Relaxed structures from a DFT study of these cases:
- V (Im-3m)
- pseudomorphic V on Fe(100)

They can include metastable forms and reference structures, such as a clean host or a free molecule. Learned potentials proposed many of the starting structures, and made any amorphous part.

Whole layers (Fe10V, net moment 23.9 μB), relaxed in r2SCAN+rVV10 with the first 2 atoms held:
11
Lattice="2.8548 0 0 0 2.8548 0 0 0 34.8" pbc="T T F"
Fe 0 0 2
Fe 1.427 1.427 3.427
Fe 0 0 4.866
Fe 1.427 1.427 6.298
Fe 0 0 7.724
Fe 1.427 1.427 9.146
Fe 0 0 10.577
Fe 1.427 1.427 11.996
Fe 0 0 13.41
Fe 1.427 1.427 14.88
V 0 0 16.249

Whole layers (Fe10V, net moment 19.7 μB), relaxed in PBEsol with the first 2 atoms held:
11
Lattice="2.7866 0 0 0 2.7866 0 0 0 33.9686" pbc="T T F"
Fe 0 0 1.952
Fe 1.393 1.393 3.346
Fe 0 0 4.765
Fe 1.393 1.393 6.152
Fe 0 0 7.543
Fe 1.393 1.393 8.941
Fe 0 0 10.329
Fe 1.393 1.393 11.726
Fe 0 0 13.102
Fe 1.393 1.393 14.573
V 0 0 15.855

Whole layers (Fe10V, net moment 20.3 μB), relaxed in rev-vdW-DF2 with the first 2 atoms held:
11
Lattice="2.8129 0 0 0 2.8129 0 0 0 34.2891" pbc="T T F"
Fe 0 0 1.971
Fe 1.406 1.406 3.377
Fe 0 0 4.816
Fe 1.406 1.406 6.222
Fe 0 0 7.628
Fe 1.406 1.406 9.036
Fe 0 0 10.44
Fe 1.406 1.406 11.851
Fe 0 0 13.242
Fe 1.406 1.406 14.727
V 0 0 16.02

Whole layers (Fe10V, net moment 21.4 μB), relaxed in RPBE with the first 2 atoms held:
11
Lattice="2.8608 0 0 0 2.8608 0 0 0 34.8731" pbc="T T F"
Fe 0 0 2.004
Fe 1.43 1.43 3.435
Fe 0 0 4.91
Fe 1.43 1.43 6.356
Fe 0 0 7.793
Fe 1.43 1.43 9.224
Fe 0 0 10.66
Fe 1.43 1.43 12.094
Fe 0 0 13.521
Fe 1.43 1.43 15.025
V 0 0 16.358

Whole layers (Fe10V2, net moment 26.8 μB), relaxed in r2SCAN+rVV10 with the first 2 atoms held:
12
Lattice="2.8548 0 0 0 2.8548 0 0 0 34.8" pbc="T T F"
Fe 0 0 2
Fe 1.427 1.427 3.427
Fe 0 0 4.865
Fe 1.427 1.427 6.298
Fe 0 0 7.723
Fe 1.427 1.427 9.147
Fe 0 0 10.577
Fe 1.427 1.427 11.997
Fe 0 0 13.418
Fe 1.427 1.427 14.874
V 0 0 16.284
V 1.427 1.427 17.94

Whole layers (Fe10V2, net moment 21.1 μB), relaxed in PBEsol with the first 2 atoms held:
12
Lattice="2.7866 0 0 0 2.7866 0 0 0 33.9686" pbc="T T F"
Fe 0 0 1.952
Fe 1.393 1.393 3.346
Fe 0 0 4.764
Fe 1.393 1.393 6.154
Fe 0 0 7.544
Fe 1.393 1.393 8.943
Fe 0 0 10.327
Fe 1.393 1.393 11.729
Fe 0 0 13.113
Fe 1.393 1.393 14.559
V 0 0 15.921
V 1.393 1.393 17.513

Whole layers (Fe10V2, net moment 21.6 μB), relaxed in rev-vdW-DF2 with the first 2 atoms held:
12
Lattice="2.8129 0 0 0 2.8129 0 0 0 34.2891" pbc="T T F"
Fe 0 0 1.971
Fe 1.406 1.406 3.377
Fe 0 0 4.816
Fe 1.406 1.406 6.224
Fe 0 0 7.627
Fe 1.407 1.407 9.037
Fe 0 0 10.436
Fe 1.407 1.407 11.852
Fe 0 0 13.252
Fe 1.407 1.407 14.709
V 0 0 16.081
V 1.407 1.407 17.677

Whole layers (Fe10V2, net moment 24.1 μB), relaxed in RPBE with the first 2 atoms held:
12
Lattice="2.8608 0 0 0 2.8608 0 0 0 34.8731" pbc="T T F"
Fe 0 0 2.004
Fe 1.43 1.43 3.435
Fe 0 0 4.911
Fe 1.43 1.43 6.358
Fe 0 0 7.794
Fe 1.43 1.43 9.228
Fe 0 0 10.662
Fe 1.43 1.43 12.1
Fe 0 0 13.533
Fe 1.43 1.43 15.004
V 0 0 16.416
V 1.43 1.43 18.033

Whole layers (Fe10V3, net moment 24.5 μB), relaxed in r2SCAN+rVV10 with the first 2 atoms held:
13
Lattice="2.8548 0 0 0 2.8548 0 0 0 34.8" pbc="T T F"
Fe 0 0 2
Fe 1.427 1.427 3.427
Fe 0 0 4.865
Fe 1.427 1.427 6.296
Fe 0 0 7.721
Fe 1.427 1.427 9.145
Fe 0 0 10.572
Fe 1.427 1.427 11.99
Fe 0 0 13.413
Fe 1.427 1.427 14.848
V 0 0 16.273
V 1.427 1.427 17.82
V 0 0 19.374

Whole layers (Fe10V3, net moment 21.3 μB), relaxed in PBEsol with the first 2 atoms held:
13
Lattice="2.7866 0 0 0 2.7866 0 0 0 33.9686" pbc="T T F"
Fe 0 0 1.952
Fe 1.393 1.393 3.346
Fe 0 0 4.765
Fe 1.393 1.393 6.153
Fe 0 0 7.545
Fe 1.393 1.393 8.94
Fe 0 0 10.335
Fe 1.393 1.393 11.724
Fe 0 0 13.121
Fe 1.393 1.393 14.545
V 0 0 15.942
V 1.393 1.393 17.499
V 0 0 18.99

Whole layers (Fe10V3, net moment 22 μB), relaxed in rev-vdW-DF2 with the first 2 atoms held:
13
Lattice="2.8129 0 0 0 2.8129 0 0 0 34.2891" pbc="T T F"
Fe 0 0 1.971
Fe 1.406 1.406 3.377
Fe 0 0 4.816
Fe 1.406 1.406 6.224
Fe 0 0 7.628
Fe 1.406 1.406 9.036
Fe 0 0 10.444
Fe 1.406 1.406 11.847
Fe 2.813 2.813 13.259
Fe 1.406 1.406 14.695
V 0 0 16.098
V 1.407 1.407 17.662
V 0 0 19.15

Whole layers (Fe10V3, net moment 23.2 μB), relaxed in RPBE with the first 2 atoms held:
13
Lattice="2.8608 0 0 0 2.8608 0 0 0 34.8731" pbc="T T F"
Fe 0 0 2.004
Fe 1.43 1.43 3.435
Fe 0 0 4.911
Fe 1.43 1.43 6.359
Fe 0 0 7.795
Fe 1.43 1.43 9.231
Fe 0 0 10.667
Fe 1.43 1.43 12.096
Fe 0 0 13.542
Fe 1.43 1.43 15.001
V 0 0 16.426
V 1.43 1.43 18.015
V 0 0 19.512

Whole layers (Fe10V, net moment 20.1 μB), relaxed in PBEsol with the first 2 atoms held:
11
Lattice="2.7866 0 0 0 2.7866 0 0 0 33.9686" pbc="T T F"
Fe 0 0 1.952
Fe 1.393 1.393 3.346
Fe 0 0 4.761
Fe 1.393 1.393 6.153
Fe 0 0 7.54
Fe 1.393 1.393 8.942
Fe 0 0 10.318
Fe 1.393 1.393 11.728
Fe 0 0 13.103
V 1.393 1.393 14.613
Fe 0 0 15.859

Whole layers (Fe10V, net moment 20.9 μB), relaxed in rev-vdW-DF2 with the first 2 atoms held:
11
Lattice="2.8129 0 0 0 2.8129 0 0 0 34.2891" pbc="T T F"
Fe 0 0 1.971
Fe 1.406 1.406 3.377
Fe 0 0 4.814
Fe 1.406 1.406 6.222
Fe 0 0 7.625
Fe 1.406 1.406 9.035
Fe 0 0 10.428
Fe 1.406 1.406 11.852
Fe 0 0 13.244
V 1.406 1.406 14.753
Fe 0 0 16.034

Whole layers (Fe10V, net moment 22.7 μB), relaxed in RPBE with the first 2 atoms held:
11
Lattice="2.8608 0 0 0 2.8608 0 0 0 34.8731" pbc="T T F"
Fe 0 0 2.004
Fe 1.43 1.43 3.435
Fe 0 0 4.913
Fe 1.43 1.43 6.362
Fe 0 0 7.803
Fe 1.43 1.43 9.239
Fe 0 0 10.676
Fe 1.43 1.43 12.126
Fe 0 0 13.566
V 1.43 1.43 15.064
Fe 0 0 16.465

Whole layers (Fe10V, net moment 25.2 μB), relaxed in r2SCAN+rVV10 with the first 2 atoms held:
11
Lattice="2.8548 0 0 0 2.8548 0 0 0 34.8" pbc="T T F"
Fe 0 0 2
Fe 1.427 1.427 3.427
Fe 0 0 4.865
Fe 1.427 1.427 6.295
Fe 0 0 7.723
Fe 1.427 1.427 9.142
Fe 0 0 10.575
Fe 1.427 1.427 11.998
Fe 0 0 13.405
V 1.427 1.427 14.905
Fe 0 0 16.318
